Relaxed point defects in Ba6Ti5OS15 (C2221)

Each is one defect in a periodic cell, named by the atoms that it adds and removes. Nearby atoms may have rearranged, and its site needn't be the most stable one. Unless it was free, the lattice is the bulk crystal's, which may come from another functional.

Ti in place of one S atom (Ba24O4S59Ti21, charge +2), loosely relaxed in r2SCAN:
108
Lattice="3.3711 7.8702 0 10.1133 -7.8702 0 0 0 -23.9239" pbc="T T T"
S 8.129 -5.376 -23.76
Ti 11.509 0.099 -23.844
Ti 4.68 0.263 -23.822
S 4.758 2.56 -23.827
Ba 8.132 2.34 -23.652
S 9.756 -0.382 -22.166
S 6.333 -0.177 -22.119
S 13.17 0.048 -21.888
S 2.893 0.379 -21.949
Ti 4.973 -2.129 -21.658
Ti 11.572 -1.849 -21.749
S 6.483 -3.713 -21.351
Ti 1.33 2.038 -21.279
S 2.871 3.83 -21.264
S 9.914 -4.017 -21.202
S 6.59 4.141 -21.188
Ba 4.984 1.726 -19.824
Ba 11.211 1.72 -19.836
Ba 8.159 -1.6 -19.631
Ba 4.848 6.135 -19.648
S 4.759 -1.424 -19.356
S 11.545 -1.427 -19.318
Ti 11.422 -3.754 -19.19
S 8.115 1.566 -19.231
Ti 7.974 3.871 -19.16
O 9.964 -3.906 -18.073
O 6.567 4.022 -18.022
S 6.623 -3.853 -17.871
S 3.181 3.753 -17.887
S 8.698 -6.354 -16.672
Ti 8.811 -4.078 -16.604
S 1.85 -1.43 -16.557
S 5.353 1.565 -16.554
S 8.687 -1.441 -16.541
Ti 5.456 3.829 -16.476
Ba 5.281 -1.535 -16.163
Ba 12.025 -1.578 -16.114
Ba 8.75 1.651 -15.811
Ba 2.013 1.656 -15.604
S 10.271 -3.808 -14.774
S 6.953 4.113 -14.742
S 7.07 -3.756 -14.584
S 3.738 4.12 -14.565
Ti 8.499 -2.014 -14.206
Ti 5.152 5.91 -14.14
S 3.653 -0.345 -13.695
S 7.05 -0.264 -13.688
S 10.413 -0.324 -13.708
S 3.65 7.604 -13.658
Ba 8.757 -5.618 -12.333
Ba 5.427 2.233 -12.345
S 2.024 2.357 -12.133
S 8.777 2.358 -12.122
Ti 8.963 -0.046 -11.893
S 8.771 -2.453 -11.819
Ti 2.177 -0.018 -11.832
S 5.377 5.417 -11.798
Ba 5.43 -2.312 -11.537
Ba 12.145 -2.305 -11.515
S 0.356 0.188 -10.219
S 3.728 0.222 -10.189
S 7.1 0.18 -10.227
S 10.46 0.223 -10.181
Ti 8.525 2.029 -9.704
Ti 1.801 2.061 -9.677
S 7.053 3.702 -9.371
S 10.418 -4.162 -9.348
S 6.928 -4.158 -9.197
S 3.547 3.705 -9.223
Ba 8.73 -1.732 -7.987
Ba 5.375 6.126 -8.027
Ba 8.64 -6.33 -7.682
Ba 5.287 1.524 -7.722
S 1.937 1.359 -7.417
S 8.666 1.382 -7.405
Ti 5.512 -3.88 -7.275
S 5.353 -1.61 -7.285
S 12.135 -1.591 -7.292
Ti 2.093 4.023 -7.286
O 6.769 -4.074 -5.955
S 10.154 -4.031 -6.007
O 3.447 3.802 -6.033
S 6.761 3.82 -6.004
S 8.152 -1.601 -4.672
Ti 4.736 4.033 -4.727
Ti 8.059 -3.889 -4.578
S 4.853 1.33 -4.604
S 11.545 1.372 -4.567
S 4.789 6.285 -4.646
Ba 1.416 1.543 -4.323
Ba 8.245 1.521 -4.27
Ba 4.8 -1.75 -3.983
Ba 11.452 -1.724 -3.929
S 3.207 3.714 -2.855
S 6.522 -4.127 -2.747
S 9.733 -4.132 -2.66
S 6.452 3.687 -2.674
Ti 4.939 1.982 -2.377
Ti 8.182 -5.96 -2.18
S 3.143 0.283 -1.761
S 9.811 -7.631 -1.74
S 9.812 0.267 -1.676
S 6.421 0.251 -1.64
Ba 4.802 5.671 -0.756
Ba 8.098 -2.246 -0.505
Ba 1.457 2.533 -0.46
S 11.744 -2.299 -0.119
S 4.541 -2.237 -0.03

Ti in place of one S atom (Ba24O4S59Ti21, charge +4), loosely relaxed in r2SCAN:
108
Lattice="3.3711 7.8702 0 10.1133 -7.8702 0 0 0 -23.9239" pbc="T T T"
S 11.919 -2.299 -23.916
Ti 11.577 0.093 -23.829
S 4.863 2.532 -23.831
S 8.204 -5.426 -23.742
Ba 8.214 2.325 -23.618
S 6.442 -0.179 -22.145
S 9.893 -0.44 -22.049
S 2.955 0.411 -22.039
S 13.226 0.052 -21.83
Ti 5.1 -2.151 -21.667
Ti 11.698 -1.888 -21.599
S 6.629 -3.713 -21.374
S 10.04 -4.106 -21.331
S 6.691 4.17 -21.2
Ti 1.48 1.858 -21.056
S 2.951 3.862 -21.032
Ba 5.087 1.692 -19.929
Ba 7.953 -6.146 -19.721
Ba 8.219 -1.595 -19.575
Ba 5.023 6.26 -19.642
S 4.878 -1.416 -19.392
Ti 11.222 -3.843 -19.303
S 11.789 -1.556 -19.162
S 8.18 1.586 -19.192
Ti 7.997 3.884 -19.118
S 1.555 1.653 -18.815
O 9.754 -3.76 -18.172
O 6.6 4.078 -17.998
S 6.593 -3.796 -17.806
S 5.012 1.747 -16.738
S 8.69 -6.251 -16.571
Ti 8.758 -3.975 -16.583
S 5.188 6.364 -16.552
S 8.671 -1.338 -16.508
Ti 5.562 3.939 -16.362
Ba 5.27 -1.395 -16.165
Ba 11.994 -1.432 -16.016
Ba 8.796 1.717 -15.777
Ba 1.928 1.647 -15.568
S 10.263 -3.719 -14.78
S 7.013 4.112 -14.663
S 3.703 4.156 -14.748
S 7.059 -3.664 -14.564
Ti 8.494 -1.93 -14.188
Ti 5.123 5.931 -14.027
S 3.575 -0.352 -13.702
S 10.379 -0.252 -13.658
S 7.027 -0.179 -13.686
S 3.611 7.612 -13.621
Ba 8.71 -5.566 -12.322
Ba 5.388 2.236 -12.321
S 2.016 2.389 -12.122
S 8.754 2.402 -12.088
S 8.731 -2.402 -11.795
Ti 8.901 -0.008 -11.847
Ti 2.108 0.062 -11.801
S 5.275 5.395 -11.78
Ba 5.402 -2.289 -11.569
Ba 12.065 -2.255 -11.455
S 0.327 0.219 -10.212
S 3.691 0.199 -10.189
S 7.062 0.229 -10.205
S 10.42 0.268 -10.149
Ti 8.515 2.074 -9.694
Ti 1.794 2.103 -9.635
S 10.382 -4.152 -9.326
S 7.048 3.749 -9.339
S 6.917 -4.122 -9.169
S 3.519 3.714 -9.204
Ba 8.703 -1.691 -7.997
Ba 5.346 6.149 -8.037
Ba 8.625 -6.323 -7.667
Ba 5.282 1.526 -7.725
S 1.913 1.384 -7.407
S 8.656 1.421 -7.385
Ti 5.498 -3.843 -7.278
S 5.337 -1.585 -7.251
S 12.097 -1.577 -7.301
Ti 2.06 4.048 -7.251
S 10.121 -4.022 -5.972
O 3.396 3.828 -5.991
S 6.721 3.854 -6.026
O 6.736 -4.047 -5.91
Ti 4.757 4.064 -4.751
Ti 8.053 -3.833 -4.605
S 8.161 -1.575 -4.642
S 4.86 1.373 -4.592
S 4.78 6.31 -4.632
S 11.571 1.379 -4.523
Ba 1.473 1.536 -4.334
Ba 8.273 1.554 -4.26
Ba 4.833 -1.725 -3.977
Ba 11.496 -1.717 -3.946
S 3.226 3.748 -2.804
S 6.574 -4.131 -2.703
S 6.488 3.726 -2.698
S 9.794 -4.142 -2.612
Ti 4.911 2.104 -2.384
Ti 8.254 -5.888 -2.229
S 3.221 0.289 -1.768
S 9.855 -7.623 -1.728
S 6.517 0.272 -1.732
S 9.903 0.212 -1.594
Ba 4.909 5.687 -0.714
Ba 8.137 -2.257 -0.423
Ba 1.525 2.521 -0.377
S 4.644 -2.255 -0.054
Ti 4.915 0.204 -0.053

Ti in place of one S atom (Ba24O4S59Ti21, charge +6), loosely relaxed in r2SCAN:
108
Lattice="3.3711 7.8702 0 10.1133 -7.8702 0 0 0 -23.9239" pbc="T T T"
S 4.91 -2.467 -23.882
S 8.204 -5.463 -23.804
Ba 8.243 2.173 -23.839
S 4.919 2.328 -23.776
Ba 1.532 2.296 -23.742
S 3.356 7.503 -22.459
S 10.017 -0.194 -22.297
S 6.576 -0.271 -22.062
S 3.226 -0.151 -22.09
Ti 11.886 -2.004 -21.792
Ti 4.785 -1.661 -21.687
S 10.093 -3.589 -21.275
S 3.232 4.157 -21.343
S 7.044 3.967 -21.167
Ba 8.697 -6.235 -20.683
Ba 4.795 1.814 -19.885
Ba 8.57 -1.233 -19.769
Ba 4.89 6.356 -19.645
S 11.757 -1.275 -19.506
S 7.041 -3.884 -19.373
Ti 11.577 -3.944 -19.381
S 1.541 1.661 -19.36
S 4.973 -1.436 -19.253
Ti 7.898 4.116 -19.11
S 8.138 1.662 -18.498
O 10.322 -3.602 -17.986
S 3.354 4.121 -17.961
O 6.535 4.231 -17.935
Ti 10.139 2.45 -17.782
S 8.808 -6.245 -17.351
Ti 8.986 -3.752 -16.78
S 8.462 -1.49 -16.556
S 5.124 1.697 -16.577
S 1.789 -1.276 -16.503
Ti 5.262 4 -16.514
Ba 11.969 -1.468 -16.315
Ba 4.995 -1.415 -16.083
S 6.588 -4.114 -15.979
Ba 1.942 1.797 -15.867
Ba 7.929 1.544 -15.227
S 9.925 -3.945 -14.737
S 3.49 4.283 -14.588
S 6.701 4.265 -14.628
Ti 8.788 -1.872 -14.098
Ti 4.954 6.032 -14.138
S 10.238 -0.222 -13.796
S 3.473 -0.138 -13.674
S 3.47 7.753 -13.699
S 6.82 -0.73 -13.582
S 8.587 2.264 -12.164
Ba 5.108 2.401 -12.156
Ba 8.622 -5.715 -12.072
S 1.82 2.467 -12.072
S 8.79 -2.56 -11.875
Ti 1.998 0.115 -11.862
S 5.207 5.556 -11.78
Ti 8.579 -0.084 -11.704
Ba 5.106 -2.294 -11.41
Ba 12.073 -2.265 -11.438
S 6.93 0.133 -10.166
S 10.266 0.109 -10.185
S 0.219 0.263 -10.157
S 3.565 0.304 -10.187
Ti 8.525 2.089 -9.65
Ti 1.724 2.085 -9.612
S 6.922 3.634 -9.355
S 6.846 -4.195 -9.304
S 10.366 -4.108 -9.247
S 3.486 3.723 -9.206
Ba 5.265 6.152 -8.035
Ba 8.652 -1.775 -7.931
Ba 8.599 -6.333 -7.677
Ba 5.179 1.515 -7.673
S 5.289 -1.631 -7.407
S 1.878 1.375 -7.374
S 8.615 1.365 -7.439
Ti 5.402 -3.872 -7.275
S 12.095 -1.573 -7.276
Ti 2.029 4.051 -7.269
O 6.753 -4.057 -6.049
S 10.139 -4.027 -5.964
O 3.399 3.796 -5.989
S 6.756 3.811 -5.994
Ti 8.056 -3.849 -4.696
S 8.143 -1.594 -4.705
Ti 4.711 3.999 -4.738
S 11.593 1.415 -4.593
S 4.815 6.24 -4.609
S 4.899 1.357 -4.542
Ba 1.516 1.514 -4.285
Ba 8.29 1.512 -4.308
Ba 4.824 -1.763 -4.017
Ba 11.571 -1.708 -3.994
S 6.63 -4.135 -2.776
S 9.882 -4.12 -2.703
S 3.266 3.676 -2.739
S 6.563 3.661 -2.608
Ti 8.41 -5.786 -2.31
Ti 4.969 2.111 -2.331
S 9.923 0.214 -1.871
S 9.895 -7.599 -1.846
S 6.531 0.121 -1.801
S 3.197 0.155 -1.739
Ba 4.834 5.566 -0.577
Ba 8.268 -2.309 -0.5
S 11.586 -2.433 -0.269
Ti 11.477 -0.07 -0.206
Ti 4.878 0.007 -0.223

Ti in place of one S atom (Ba24O4S59Ti21, charge +3, atomic moments summing to 0.8 μB), relaxed in r2SCAN:
108
Lattice="3.3711 7.8702 0 10.1133 -7.8702 0 0 0 -23.9239" pbc="T T T"
Ti 4.863 0.236 -23.918
Ti 11.599 0.103 -23.833
S 4.844 2.553 -23.827
S 8.176 -5.385 -23.739
Ba 8.207 2.334 -23.645
S 9.87 -0.376 -22.076
S 6.442 -0.177 -22.133
S 2.971 0.41 -22.046
S 13.231 0.103 -21.851
Ti 5.089 -2.147 -21.664
Ti 11.69 -1.78 -21.68
S 10.013 -4.103 -21.322
S 6.601 -3.719 -21.328
S 6.682 4.17 -21.2
Ti 1.459 1.866 -21.077
S 2.976 3.888 -20.991
Ba 5.061 1.713 -19.926
Ba 7.942 -6.141 -19.719
Ba 4.987 6.259 -19.657
Ba 8.223 -1.584 -19.586
S 4.85 -1.403 -19.387
Ti 11.204 -3.833 -19.334
S 11.724 -1.524 -19.194
S 8.17 1.59 -19.174
Ti 7.994 3.894 -19.128
S 1.544 1.663 -18.833
O 9.785 -3.758 -18.12
O 6.582 4.082 -18.015
S 6.592 -3.791 -17.802
S 5.005 1.747 -16.745
S 8.677 -6.253 -16.573
Ti 8.755 -3.97 -16.578
S 5.174 6.369 -16.574
S 8.657 -1.336 -16.504
Ti 5.556 3.943 -16.382
Ba 5.274 -1.387 -16.17
Ba 11.977 -1.441 -16.041
Ba 8.798 1.717 -15.763
Ba 1.924 1.651 -15.588
S 10.256 -3.718 -14.767
S 3.695 4.162 -14.767
S 7.009 4.114 -14.686
S 7.044 -3.658 -14.542
Ti 8.492 -1.934 -14.173
Ti 5.118 5.937 -14.046
S 3.572 -0.35 -13.721
S 10.383 -0.26 -13.655
S 7.028 -0.175 -13.677
S 3.607 7.615 -13.638
Ba 8.72 -5.569 -12.308
Ba 5.394 2.237 -12.305
S 2.027 2.388 -12.135
S 8.766 2.402 -12.086
S 8.738 -2.403 -11.789
Ti 8.909 -0.002 -11.83
Ti 2.105 0.067 -11.805
S 5.28 5.392 -11.804
Ba 5.414 -2.289 -11.558
Ba 12.078 -2.256 -11.448
S 0.341 0.218 -10.219
S 3.701 0.186 -10.204
S 7.079 0.221 -10.196
S 10.434 0.264 -10.143
Ti 8.529 2.086 -9.679
Ti 1.827 2.106 -9.627
S 7.045 3.739 -9.355
S 10.4 -4.158 -9.33
S 6.927 -4.13 -9.161
S 3.544 3.7 -9.231
Ba 5.361 6.13 -8.021
Ba 8.716 -1.714 -7.949
Ba 5.291 1.519 -7.723
Ba 8.643 -6.314 -7.647
S 1.938 1.37 -7.411
S 8.664 1.411 -7.382
S 12.146 -1.569 -7.328
Ti 5.526 -3.863 -7.231
S 5.352 -1.597 -7.245
Ti 2.068 4.053 -7.245
S 10.185 -4.008 -5.983
O 3.448 3.825 -6.025
S 6.752 3.834 -6.009
O 6.764 -4.064 -5.901
Ti 4.764 4.054 -4.743
S 8.185 -1.613 -4.635
S 4.867 1.35 -4.603
S 4.803 6.302 -4.628
Ti 8.041 -3.9 -4.494
S 11.578 1.395 -4.536
Ba 1.441 1.539 -4.324
Ba 8.281 1.51 -4.25
Ba 4.847 -1.738 -3.977
Ba 11.477 -1.72 -3.941
S 3.232 3.732 -2.828
S 6.531 -4.133 -2.688
S 6.488 3.704 -2.697
S 9.773 -4.144 -2.62
Ti 4.933 2.048 -2.394
Ti 8.213 -5.974 -2.139
S 3.215 0.287 -1.767
S 9.87 -7.629 -1.726
S 6.501 0.27 -1.699
S 9.89 0.211 -1.631
Ba 4.904 5.665 -0.749
Ba 8.144 -2.241 -0.468
Ba 1.515 2.528 -0.407
S 11.885 -2.307 -0.017
S 4.633 -2.248 -0.046

Ti in place of one S atom (Ba24O4S59Ti21, charge +5, atomic moments summing to 0.8 μB), loosely relaxed in r2SCAN:
108
Lattice="3.3711 7.8702 0 10.1133 -7.8702 0 0 0 -23.9239" pbc="T T T"
S 8.109 -5.49 -23.778
S 11.932 -2.305 -23.842
S 4.842 2.548 -23.822
Ba 8.146 2.343 -23.595
S 6.456 -0.183 -22.13
S 9.98 -0.412 -22.043
S 2.996 0.4 -22.037
S 13.314 0.017 -21.745
Ti 5.084 -2.152 -21.641
Ti 11.836 -1.731 -21.586
S 9.95 -4.3 -21.275
S 6.61 -3.721 -21.345
S 6.687 4.162 -21.202
Ti 1.467 1.801 -21.037
S 2.915 3.897 -21.006
Ba 5.06 1.709 -19.905
Ba 8.218 -1.602 -19.56
Ba 11.278 1.706 -19.641
Ba 5.052 6.219 -19.58
S 4.877 -1.413 -19.381
Ti 11.14 -3.922 -19.301
S 11.695 -1.602 -19.16
S 8.141 1.578 -19.186
Ti 7.987 3.874 -19.104
S 1.58 1.623 -18.794
O 9.724 -3.807 -18.131
O 6.559 4.08 -18.016
S 6.566 -3.813 -17.787
S 5.01 1.74 -16.724
S 8.67 -6.27 -16.526
Ti 8.737 -3.995 -16.528
S 8.665 -1.357 -16.506
S 5.175 6.359 -16.53
Ti 5.553 3.934 -16.359
Ba 5.272 -1.388 -16.157
Ba 11.996 -1.453 -16.012
Ba 8.773 1.702 -15.75
Ba 1.928 1.632 -15.542
S 10.259 -3.724 -14.757
S 3.699 4.145 -14.731
S 7.015 4.114 -14.671
S 7.046 -3.669 -14.556
Ti 8.492 -1.942 -14.178
Ti 5.115 5.907 -14.011
S 3.577 -0.361 -13.699
S 10.38 -0.257 -13.673
S 7.026 -0.186 -13.682
S 3.611 7.598 -13.605
Ba 8.707 -5.566 -12.323
Ba 5.386 2.234 -12.336
S 2.015 2.382 -12.123
S 8.745 2.406 -12.105
Ti 8.904 -0.002 -11.879
S 8.735 -2.394 -11.789
Ti 2.129 0.05 -11.81
S 5.289 5.392 -11.763
Ba 5.404 -2.289 -11.57
Ba 12.073 -2.254 -11.46
S 0.335 0.217 -10.203
S 3.696 0.211 -10.185
S 7.062 0.238 -10.21
S 10.421 0.285 -10.169
Ti 1.782 2.08 -9.652
Ti 8.518 2.056 -9.712
S 10.402 -4.148 -9.328
S 7.076 3.761 -9.322
S 6.935 -4.116 -9.207
S 3.54 3.714 -9.22
Ba 8.713 -1.672 -8.047
Ba 5.364 6.164 -8.042
Ba 8.628 -6.323 -7.687
Ba 5.299 1.536 -7.726
S 1.926 1.408 -7.399
S 8.679 1.432 -7.39
Ti 5.512 -3.825 -7.347
S 5.352 -1.575 -7.257
S 12.101 -1.58 -7.309
Ti 2.129 4.041 -7.3
O 6.782 -4.034 -5.972
S 10.13 -4.009 -5.987
O 3.425 3.838 -6.003
S 6.745 3.874 -6.022
Ti 4.791 4.067 -4.756
Ti 8.113 -3.794 -4.744
S 8.153 -1.55 -4.632
S 4.875 1.393 -4.584
S 4.799 6.319 -4.615
S 11.617 1.425 -4.502
Ba 1.516 1.544 -4.336
Ba 8.266 1.578 -4.286
Ba 4.832 -1.704 -3.992
Ba 11.559 -1.708 -4.035
S 3.236 3.763 -2.796
S 6.586 -4.109 -2.715
S 6.502 3.74 -2.685
S 9.85 -4.077 -2.586
Ti 4.926 2.117 -2.371
Ti 8.276 -5.669 -2.305
S 3.223 0.286 -1.77
S 9.801 -7.615 -1.728
S 9.827 0.124 -1.709
S 6.503 0.287 -1.709
Ba 4.911 5.691 -0.721
Ba 1.555 2.495 -0.363
Ba 8.046 -2.258 -0.342
Ti 11.431 0.078 -0.162
S 4.644 -2.251 -0.04
Ti 4.887 0.211 -0.024

O in place of one Ba atom (Ba23O5S60Ti20, charge +5, atomic moments summing to 0.7 μB), loosely relaxed in r2SCAN:
108
Lattice="3.3711 7.8698 0 10.1133 -7.8698 0 0 0 -23.9256" pbc="T T T"
Ba 8.039 -2.214 -23.907
Ba 4.634 5.63 -23.864
S 8.125 -5.459 -23.782
Ti 4.617 -0.133 -23.792
S 4.68 2.408 -23.832
Ti 11.408 0.036 -23.667
Ba 1.324 2.253 -23.42
Ba 8.064 2.255 -23.326
S 6.313 -0.199 -22.165
S 3.012 -0.194 -22.148
S 9.761 -0.206 -22.083
S 13.09 -0.19 -22.084
Ti 11.513 -2.149 -21.585
Ti 4.782 -2.094 -21.539
S 6.383 -3.674 -21.295
S 3.008 4.156 -21.304
S 9.859 -3.74 -21.154
S 6.479 4.171 -21.171
Ba 8.075 -6.123 -19.878
Ba 4.698 1.757 -19.911
Ba 8.152 -1.54 -19.574
Ba 4.752 6.341 -19.596
S 11.497 -1.401 -19.361
S 4.747 -1.368 -19.348
S 1.34 1.589 -19.273
S 8.042 1.59 -19.321
Ti 11.391 -4.035 -19.162
Ti 8.021 3.829 -19.17
S 6.642 -3.849 -17.907
O 10.051 -3.823 -17.937
S 3.302 4.03 -17.898
O 6.672 4.056 -17.941
S 8.651 -6.284 -16.632
Ti 8.797 -4.032 -16.561
S 5.311 1.587 -16.611
Ti 5.413 3.831 -16.591
S 1.875 -1.377 -16.508
S 8.62 -1.397 -16.506
Ba 5.252 -1.531 -16.177
Ba 11.96 -1.528 -16.192
Ba 1.94 1.725 -15.836
Ba 8.696 1.701 -15.811
S 10.246 -3.745 -14.722
S 6.879 4.155 -14.706
S 7.021 -3.721 -14.57
S 3.646 4.172 -14.56
Ti 5.14 5.835 -14.264
Ti 8.493 -2.027 -14.214
S 10.419 -0.283 -13.728
S 0.317 -0.215 -13.655
S 3.665 -0.235 -13.724
S 7.057 -0.246 -13.646
Ba 8.695 -5.608 -12.386
Ba 5.39 2.28 -12.384
S 1.905 2.452 -12.202
S 8.75 2.345 -12.145
Ti 2.143 -0.075 -12.03
Ti 8.96 -0.085 -11.969
S 8.788 -2.437 -11.795
S 5.403 5.483 -11.766
Ba 5.42 -2.308 -11.631
Ba 12.157 -2.246 -11.599
S 3.672 0.409 -10.271
S 7.058 0.2 -10.247
S 0.314 0.303 -10.171
S 10.43 0.213 -10.149
Ti 1.825 2.063 -9.941
Ti 8.56 1.927 -9.797
S 7.02 -4.188 -9.388
S 7.157 3.687 -9.347
S 3.581 3.775 -9.26
S 10.596 -4.016 -9.191
Ba 2.209 -1.705 -8.311
Ba 8.623 -1.685 -8.15
Ba 5.36 1.541 -7.84
Ba 8.763 -6.216 -7.693
Ti 5.635 -3.892 -7.545
S 5.402 -1.621 -7.424
S 2.028 1.374 -7.422
S 8.741 1.439 -7.402
Ti 2.192 3.573 -7.348
S 2.88 6.582 -6.455
O 7.038 -4.037 -6.292
O 3.737 3.695 -6.268
S 10.379 -3.836 -5.883
S 6.957 3.931 -5.858
O 2.284 -0.953 -5.512
Ti 8.255 -3.773 -4.961
S 4.279 6.531 -5.019
S 8.114 -1.493 -4.874
Ti 4.901 3.576 -4.922
S 5.068 1.351 -4.611
S 11.511 1.492 -4.546
Ba 8.303 1.518 -4.273
Ba 4.824 -1.61 -4.125
Ba 11.228 -1.652 -3.641
S 3.489 3.856 -2.907
S 6.908 -3.846 -2.704
S 8.973 -3.839 -2.565
S 5.526 4.239 -2.643
Ti 8.223 -6.178 -2.223
Ti 4.703 1.728 -2.135
S 3.052 0.234 -1.825
S 13.177 0.182 -1.706
S 6.441 0.289 -1.739
S 9.761 0.355 -1.679
S 4.629 -2.43 -0.2
S 11.403 -2.369 -0.168

Ti in place of one Ba atom (Ba23O4S60Ti21, charge +2), loosely relaxed in r2SCAN:
108
Lattice="3.3711 7.8698 0 10.1133 -7.8698 0 0 0 -23.9256" pbc="T T T"
S 4.748 2.446 -23.857
Ti 11.317 -0.023 -23.798
S 8.157 -5.381 -23.74
Ti 4.605 0.037 -23.686
Ba 8.152 2.309 -23.496
Ba 1.334 2.3 -23.399
S 6.405 -0.171 -22.187
S 3.03 -0.189 -22.093
S 9.785 -0.23 -22.108
S 13.132 -0.17 -22.113
Ti 4.901 -2.129 -21.608
Ti 11.696 -2.047 -21.575
S 6.45 -3.718 -21.286
S 3.091 4.165 -21.274
S 6.572 4.151 -21.163
S 9.958 -3.713 -21.108
Ba 8.142 -6.149 -19.931
Ba 4.769 1.743 -19.922
Ba 8.206 -1.544 -19.631
Ba 4.843 6.327 -19.609
S 4.83 -1.378 -19.362
S 11.568 -1.384 -19.303
S 8.116 1.577 -19.255
Ti 11.408 -4.029 -19.185
S 1.41 1.582 -19.211
Ti 8.079 3.826 -19.187
S 6.707 -3.863 -17.919
O 10.106 -3.83 -17.904
S 3.363 4.026 -17.896
O 6.724 4.048 -17.94
S 8.697 -6.3 -16.631
Ti 8.831 -4.037 -16.557
S 5.346 1.561 -16.633
Ti 5.444 3.815 -16.619
S 1.913 -1.399 -16.493
S 8.647 -1.413 -16.522
Ba 5.265 -1.564 -16.207
Ba 11.993 -1.544 -16.178
Ba 8.728 1.686 -15.858
Ba 1.962 1.706 -15.85
S 10.272 -3.756 -14.711
S 6.899 4.106 -14.72
S 7.045 -3.735 -14.581
S 3.67 4.12 -14.541
Ti 8.484 -1.994 -14.2
Ti 5.162 5.79 -14.235
S 3.701 -0.271 -13.733
S 10.385 -0.283 -13.73
S 7.037 -0.238 -13.69
S 3.701 7.603 -13.655
Ba 8.712 -5.629 -12.399
Ba 5.411 2.246 -12.331
S 1.912 2.343 -12.16
S 8.764 2.368 -12.094
Ti 2.213 -0.086 -12.022
Ti 8.915 -0.017 -11.915
S 8.742 -2.439 -11.81
S 5.444 5.439 -11.802
Ba 12.087 -2.333 -11.704
Ba 5.441 -2.307 -11.545
S 0.307 0.136 -10.166
S 7.074 0.209 -10.23
S 10.446 0.153 -10.199
S 3.675 0.324 -10.224
Ti 1.715 1.937 -9.831
Ti 8.585 2.004 -9.658
S 3.542 3.8 -9.394
S 10.465 -4.177 -9.306
S 7.11 3.703 -9.312
S 6.959 -4.241 -9.199
Ba 8.663 -1.777 -8.133
Ba 5.493 6.117 -8.119
Ba 8.592 -6.51 -7.725
Ba 5.302 1.599 -7.698
Ti 2.3 3.822 -7.462
S 8.708 1.317 -7.387
S 2.045 1.428 -7.417
Ti 5.459 -3.844 -7.255
S 5.41 -1.568 -7.291
S 11.817 -1.741 -6.745
O 3.791 3.825 -6.417
S 10.171 -4.387 -6.039
O 6.827 -4.031 -5.986
S 6.942 3.754 -5.91
S 5.062 6.398 -5.025
Ti 10.821 -2.644 -4.824
Ti 4.614 4.21 -4.753
S 8.672 -1.698 -4.731
S 4.668 1.498 -4.557
Ti 7.923 -4.053 -4.53
S 11.535 1.416 -4.495
Ba 8.275 1.466 -4.253
Ba 1.453 1.443 -4.126
Ba 4.63 -1.721 -3.958
S 2.6 4.538 -3.561
S 6.456 -4.056 -2.777
S 9.763 -4.096 -2.677
S 5.96 3.892 -2.687
Ti 4.985 1.778 -2.26
Ti 8.386 -5.955 -2.13
S 6.529 0.226 -1.819
S 3.135 0.34 -1.73
S 9.866 0.376 -1.668
S 9.868 -7.591 -1.635
Ba 8.156 -2.25 -0.426
Ba 4.695 5.657 -0.293
S 11.494 -2.374 -0.088
S 4.705 -2.334 -0.133
